Relaxed structures from a DFT study of Sn on Pt's site at the coherent twin boundary on (111) in Pt (Fm-3m)

They can include metastable forms and reference structures, such as a clean host or a free molecule. Learned potentials proposed many of the starting structures, and made any amorphous part.

A guest at one site (Pt191Sn), relaxed in r2SCAN:
192
Lattice="8.3613 -4.8274 0 0 9.6548 0 0 0 36.4897" pbc="T T T"
Pt 5.562 -3.211 2.248
Pt 1.397 -0.806 2.248
Pt 4.177 -0.799 2.245
Pt 6.965 -0.811 2.245
Pt 0 1.613 2.248
Pt 2.799 1.616 2.248
Pt 5.581 1.61 2.245
Pt 1.396 4.017 2.245
Pt 4.185 4.028 2.245
Pt 6.965 4.021 2.248
Pt 0 6.423 2.248
Pt 2.78 6.437 2.245
Pt 6.967 -4.022 4.517
Pt 2.799 -1.616 4.533
Pt 5.577 -1.609 4.524
Pt 1.394 0.805 4.517
Pt 4.18 0.802 4.524
Pt 6.966 0.807 4.524
Pt 0 3.232 4.533
Pt 2.785 3.219 4.524
Pt 5.562 3.211 4.533
Pt 1.395 5.634 4.524
Pt 4.181 5.629 4.524
Pt 0 8.045 4.517
Pt 4.19 -2.419 6.801
Pt 6.971 -2.413 6.793
Pt 0 0 6.787
Pt 2.786 -0.004 6.793
Pt 5.574 0 6.794
Pt 1.39 2.414 6.793
Pt 4.172 2.408 6.801
Pt 6.965 2.416 6.793
Pt 0 4.838 6.801
Pt 2.787 4.827 6.794
Pt 5.575 4.824 6.793
Pt 1.396 7.244 6.793
Pt 5.574 -3.218 9.093
Pt 1.393 -0.805 9.092
Pt 4.181 -0.805 9.095
Pt 6.968 -0.804 9.095
Pt 0 1.609 9.092
Pt 2.787 1.609 9.093
Pt 5.574 1.609 9.095
Pt 1.394 4.023 9.095
Pt 4.18 4.023 9.095
Pt 6.968 4.023 9.092
Pt 0 6.436 9.093
Pt 2.787 6.436 9.095
Pt 4.179 -2.413 11.394
Pt 6.967 -2.415 11.392
Pt 0 0 11.391
Pt 2.787 0.001 11.392
Pt 5.574 0 11.394
Pt 1.394 2.413 11.392
Pt 4.182 2.414 11.394
Pt 6.969 2.414 11.392
Pt 0 4.826 11.394
Pt 2.787 4.827 11.394
Pt 5.575 4.828 11.392
Pt 1.393 7.241 11.392
Pt 6.968 -4.023 13.661
Pt 2.787 -1.609 13.661
Pt 5.574 -1.609 13.662
Pt 1.393 0.804 13.661
Pt 4.18 0.804 13.662
Pt 6.968 0.805 13.662
Pt 0 3.218 13.661
Pt 2.787 3.218 13.662
Pt 5.575 3.218 13.661
Pt 1.394 5.632 13.662
Pt 4.181 5.632 13.662
Pt 0 8.046 13.661
Pt 5.574 -3.218 15.934
Pt 1.394 -0.805 15.933
Pt 4.181 -0.805 15.934
Pt 6.968 -0.805 15.934
Pt 0 1.609 15.933
Pt 2.787 1.609 15.934
Pt 5.574 1.609 15.934
Pt 1.394 4.023 15.934
Pt 4.181 4.023 15.934
Pt 6.968 4.023 15.933
Pt 0 6.436 15.934
Pt 2.787 6.437 15.934
Pt 4.181 -2.414 18.208
Pt 6.968 -2.414 18.208
Pt 0 0 18.208
Pt 2.787 0 18.208
Pt 5.574 0 18.208
Pt 1.393 2.414 18.208
Pt 4.181 2.414 18.208
Pt 6.968 2.414 18.208
Pt 0 4.827 18.208
Pt 2.787 4.827 18.208
Pt 5.574 4.827 18.208
Pt 1.393 7.241 18.208
Pt 6.968 -4.023 20.482
Pt 2.787 -1.609 20.482
Pt 5.574 -1.609 20.482
Pt 1.394 0.805 20.482
Pt 4.181 0.805 20.482
Pt 6.968 0.805 20.482
Pt 0 3.218 20.482
Pt 2.787 3.218 20.482
Pt 5.574 3.218 20.482
Pt 1.394 5.632 20.482
Pt 4.181 5.632 20.482
Pt 0 8.046 20.482
Pt 5.575 -3.218 22.754
Pt 1.393 -0.804 22.755
Pt 4.18 -0.804 22.754
Pt 6.968 -0.805 22.754
Pt 0 1.609 22.755
Pt 2.787 1.609 22.754
Pt 5.574 1.609 22.754
Pt 1.394 4.023 22.754
Pt 4.181 4.023 22.754
Pt 6.968 4.023 22.755
Pt 0 6.437 22.754
Pt 2.787 6.437 22.754
Pt 4.182 -2.414 25.022
Pt 6.969 -2.414 25.024
Pt 0 0 25.024
Pt 2.787 -0.001 25.024
Pt 5.574 0 25.022
Pt 1.393 2.414 25.024
Pt 4.179 2.413 25.022
Pt 6.967 2.415 25.024
Pt 0 4.829 25.022
Pt 2.787 4.827 25.022
Pt 5.575 4.827 25.024
Pt 1.394 7.242 25.024
Pt 6.968 -4.023 27.324
Pt 2.787 -1.609 27.322
Pt 5.574 -1.609 27.321
Pt 1.393 0.805 27.324
Pt 4.181 0.805 27.321
Pt 6.968 0.804 27.321
Pt 0 3.218 27.322
Pt 2.787 3.219 27.321
Pt 5.574 3.218 27.322
Pt 1.394 5.632 27.321
Pt 4.18 5.632 27.321
Pt 0 8.046 27.324
Pt 4.172 -2.408 29.614
Pt 6.965 -2.416 29.623
Pt 0 0 29.629
Pt 2.786 0.004 29.623
Pt 5.574 0 29.621
Pt 1.396 2.411 29.623
Pt 4.19 2.419 29.614
Pt 6.971 2.413 29.623
Pt 0 4.817 29.614
Pt 2.787 4.827 29.621
Pt 5.575 4.831 29.623
Pt 1.39 7.24 29.623
Pt 5.562 -3.211 31.882
Pt 1.394 -0.805 31.899
Pt 4.18 -0.802 31.892
Pt 6.966 -0.807 31.892
Pt 0 1.61 31.899
Pt 2.799 1.616 31.882
Pt 5.577 1.609 31.892
Pt 1.395 4.021 31.892
Pt 4.181 4.025 31.892
Pt 6.967 4.022 31.899
Pt 0 6.423 31.882
Pt 2.785 6.436 31.892
Pt 6.965 -4.021 34.168
Pt 2.799 -1.616 34.168
Pt 5.581 -1.61 34.171
Pt 1.397 0.806 34.168
Pt 4.177 0.799 34.171
Pt 6.965 0.811 34.171
Pt 0 3.232 34.168
Pt 2.78 3.218 34.171
Pt 5.562 3.211 34.168
Pt 1.396 5.638 34.171
Pt 4.185 5.626 34.171
Pt 0 8.042 34.168
Pt 4.181 -2.414 36.453
Pt 6.965 -2.41 36.453
Sn 0 0 36.453
Pt 2.792 0 36.453
Pt 5.574 0 36.453
Pt 1.396 2.418 36.453
Pt 4.181 2.414 36.453
Pt 6.965 2.41 36.453
Pt 0 4.827 36.453
Pt 2.787 4.827 36.453
Pt 5.57 4.827 36.453
Pt 1.396 7.237 36.453
